Relaxed point defects in V7B8O24 (R-3)

Each is one defect in a periodic cell, named by the atoms that it adds and removes. Nearby atoms may have rearranged, and its site needn't be the most stable one. Unless it was free, the lattice is the bulk crystal's, which may come from another functional.

One O vacancy (B16O47V14, net moment 24 μB), relaxed in r2SCAN+U:
77
Lattice="4.6163 7.9957 0 4.6163 -7.9957 0 18.4653 10.6609 -9.7499" pbc="T T T"
V 20.794 14.678 -9.741
O 22.39 6.619 -8.569
O 24.68 8.206 -8.621
O 20.083 8.273 -8.598
O 22.168 9.416 -8.605
O 24.81 10.583 -8.596
O 22.436 12.188 -8.551
B 18.504 5.373 -8.521
O 19.887 5.376 -8.539
O 17.815 6.569 -8.521
B 16.205 9.367 -8.538
B 20.756 9.497 -8.522
B 18.45 13.398 -8.467
O 19.819 13.411 -8.445
O 17.54 9.217 -8.343
O 20.172 10.659 -8.287
O 17.694 12.282 -8.303
V 23.075 8.131 -7.497
V 18.546 8.084 -7.389
V 20.812 4.038 -7.328
V 16.217 4.119 -7.221
O 19.511 6.876 -6.366
O 19.326 3.78 -6.33
B 20.848 6.724 -6.171
O 14.591 9.434 -6.15
O 14.599 1.522 -6.097
B 13.887 2.703 -6.11
O 12.24 5.497 -6.069
O 12.4 7.875 -6.109
B 13.933 10.667 -6.147
O 17.123 10.677 -6.117
O 17.189 2.725 -6.034
O 14.537 3.914 -6.014
O 17.049 7.863 -6.049
O 16.727 5.514 -5.95
B 17.15 6.63 -5.398
V 11.594 9.334 -4.905
V 16.195 9.337 -4.923
V 13.872 5.23 -4.745
O 13.058 -1.212 -4.049
O 10.597 -0.085 -3.856
B 13.827 -0.037 -3.82
O 13.146 1.147 -3.668
O 10.793 2.838 -3.695
O 12.909 3.913 -3.659
O 13.147 6.766 -3.704
O 10.572 7.907 -3.742
B 13.851 7.961 -3.716
O 13.177 9.16 -3.674
O 10.827 10.727 -3.663
O 10.873 -2.894 -3.61
B 6.934 3.906 -3.576
B 11.522 3.999 -3.617
O 10.975 5.229 -3.458
O 8.28 3.822 -3.404
V 11.536 6.639 -2.458
V 11.517 -1.354 -2.437
V 4.613 2.64 -2.42
V 9.237 2.634 -2.432
O 7.452 0.064 -1.493
O 10.193 1.459 -1.461
O 9.953 -1.496 -1.449
B 9.268 -2.634 -1.272
O 5.262 -1.459 -1.32
B 6.918 1.297 -1.279
B 11.538 1.357 -1.27
B 9.229 5.319 -1.267
O 5.311 -3.864 -1.213
O 7.873 -2.623 -1.217
O 5.534 1.368 -1.207
O 7.662 2.445 -1.192
O 3.023 2.541 -1.184
O 5.299 4.124 -1.208
O 7.856 5.322 -1.228
O 7.583 8.151 -1.25
V 4.617 0.059 -0.031
V 6.918 4.029 -0.03
